Relaxed structures from a DFT study of the gas-phase reaction Si(CH3)2(N(CH3)2)2 + SiH3NHSiH3 → Si(CH3)2(N(CH3)2)(N(SiH3)2) + HN(CH3)2; second reactant: a molecular model of an imide bridge, surface modeled: silicon nitride

They can include metastable forms and fragments. Learned potentials proposed many of the starting structures.

The reactants' complex (6 C, 25 H, 3 N and 3 Si atoms, singlet), relaxed in ωB97X-D3(BJ):
37
pbc="F F F"
C -1.133 -1.072 1.466
H -0.125 -1.309 1.837
H -1.773 -0.827 2.338
H -1.543 -1.984 0.997
N -1.066 0.013 0.497
C -2.377 0.353 -0.035
H -2.841 -0.528 -0.515
H -2.291 1.14 -0.799
H -3.077 0.71 0.747
Si 0.089 1.294 0.802
C -0.474 2.373 2.221
H 0.262 3.157 2.461
H -0.669 1.792 3.136
H -1.415 2.874 1.943
C 0.21 2.305 -0.763
H 1.027 3.036 -0.662
H 0.416 1.681 -1.646
H -0.716 2.868 -0.96
N 1.607 0.59 1.191
C 2.129 0.438 2.533
H 2.025 -0.6 2.91
H 3.205 0.692 2.567
H 1.608 1.104 3.234
C 2.282 -0.247 0.218
H 2.157 -1.327 0.436
H 3.367 -0.038 0.198
H 1.891 -0.064 -0.794
Si 0.739 -2.835 -1.96
H 0.335 -3.816 -3.002
H 2.163 -2.471 -2.213
H 0.683 -3.482 -0.62
N -0.332 -1.494 -2.005
H -0.448 -0.968 -1.134
Si -1.269 -0.962 -3.341
H -1.187 0.517 -3.495
H -2.716 -1.301 -3.215
H -0.744 -1.611 -4.571
